Relaxed structures from a DFT study of an adlayer of NH2 on N-terminated ε-TaN(10-11)

They can include metastable forms and reference structures, such as a clean host or a free molecule. Learned potentials proposed many of the starting structures, and made any amorphous part.

A slab (H32N64Ta48), relaxed in rev-vdW-DF2 with the first 56 atoms held:
144
Lattice="10.7408 0 0 0 10.4199 0 0 0 25" pbc="T T F"
N 3.712 1.023 6
N 9.083 3.628 6
N 3.712 6.233 6
N 9.083 8.838 6
Ta 5.541 0 6.553
Ta 0.17 2.605 6.553
Ta 5.541 5.21 6.553
Ta 0.17 7.815 6.553
Ta 2.224 0 6.961
N 7.594 0.559 6.961
Ta 7.594 2.605 6.961
N 2.224 3.164 6.961
Ta 2.224 5.21 6.961
N 7.594 5.769 6.961
Ta 7.594 7.815 6.961
N 2.224 8.374 6.961
Ta 9.648 0 7.369
Ta 4.277 2.605 7.369
Ta 9.648 5.21 7.369
Ta 4.277 7.815 7.369
N 0.735 1.023 7.922
N 6.106 3.628 7.922
N 0.735 6.233 7.922
N 6.106 8.838 7.922
N 5.292 1.023 8.447
N 10.662 3.628 8.447
N 5.292 6.233 8.447
N 10.662 8.838 8.447
Ta 7.12 0 9
Ta 1.75 2.605 9
Ta 7.12 5.21 9
Ta 1.75 7.815 9
Ta 3.803 0 9.408
N 9.174 0.559 9.408
Ta 9.174 2.605 9.408
N 3.803 3.164 9.408
Ta 3.803 5.21 9.408
N 9.174 5.769 9.408
Ta 9.174 7.815 9.408
N 3.803 8.374 9.408
Ta 0.486 0 9.816
Ta 5.857 2.605 9.816
Ta 0.486 5.21 9.816
Ta 5.857 7.815 9.816
N 2.315 1.023 10.369
N 7.685 3.628 10.369
N 2.315 6.233 10.369
N 7.685 8.838 10.369
N 6.872 1.023 10.894
N 1.501 3.628 10.894
N 6.872 6.233 10.894
N 1.501 8.838 10.894
Ta 8.7 0 11.447
Ta 3.33 2.605 11.447
Ta 8.7 5.21 11.447
Ta 3.33 7.815 11.447
N 0.016 0.575 11.842
N 5.391 3.176 11.845
N 0.021 5.783 11.839
N 5.392 8.392 11.839
Ta 5.391 0.004 11.866
Ta 0.022 2.606 11.867
Ta 5.394 5.208 11.863
Ta 0.022 7.814 11.863
Ta 2.07 0.01 12.248
Ta 7.446 2.609 12.259
Ta 2.08 5.215 12.252
Ta 7.447 7.823 12.254
N 3.898 1.015 12.789
N 9.271 3.617 12.791
N 3.906 6.224 12.785
N 9.275 8.831 12.787
N 8.396 0.961 13.389
N 3.045 3.571 13.381
N 8.413 6.18 13.377
N 3.039 8.776 13.363
Ta 4.958 2.56 13.891
Ta 10.324 5.17 13.872
Ta 4.959 7.78 13.875
Ta 10.32 10.382 13.878
N 1.593 0.614 14.187
N 6.971 3.22 14.196
N 1.595 5.823 14.181
N 6.969 8.451 14.182
Ta 1.631 2.592 14.51
Ta 6.998 5.196 14.512
Ta 1.618 7.779 14.487
Ta 6.954 10.417 14.54
Ta 8.965 2.55 14.715
Ta 3.607 5.167 14.706
Ta 8.97 7.771 14.703
Ta 3.566 10.336 14.669
N 10.673 3.545 15.219
N 5.309 6.16 15.221
N 10.682 8.755 15.229
N 5.236 0.932 15.299
N 9.989 0.925 15.735
N 4.607 3.554 15.717
N 9.952 6.126 15.721
N 4.57 8.744 15.729
N 2.251 4.297 16.047
N 7.611 6.915 16.043
N 7.625 1.661 16.059
N 2.28 9.569 16.103
H 5.492 3.782 16.234
H 1.391 4.81 16.214
H 6.771 7.463 16.205
H 1.336 9.925 16.207
H 9.318 0.464 16.344
H 0.108 1.194 16.262
H 6.717 2.066 16.28
H 9.259 5.639 16.289
H 0.082 6.358 16.27
H 3.897 8.218 16.285
H 5.458 8.973 16.273
H 4 3.053 16.358
N 10.085 3.475 16.531
N 4.728 6.092 16.536
N 10.06 8.682 16.529
N 7.041 4.441 16.624
N 1.605 7.035 16.649
N 4.938 1.097 16.724
N 1.721 1.85 16.66
N 6.936 9.598 16.668
H 3.956 1.404 16.824
H 7.51 3.561 16.832
H 2.025 0.92 16.94
H 7.982 1.289 16.939
H 2.623 3.992 16.945
H 2.276 6.296 16.861
H 7.693 8.955 16.896
H 10.051 4.389 16.994
H 7.97 6.623 16.953
H 4.75 6.999 17.013
H 2.595 9.152 16.977
H 10.056 9.587 17.012
H 10.647 2.818 17.093
H 5.272 5.4 17.077
H 10.559 7.981 17.093
H 5.012 0.167 17.154
H 7.251 5.068 17.4
H 1.706 7.712 17.408
H 6.915 10.296 17.413
H 1.865 2.473 17.455
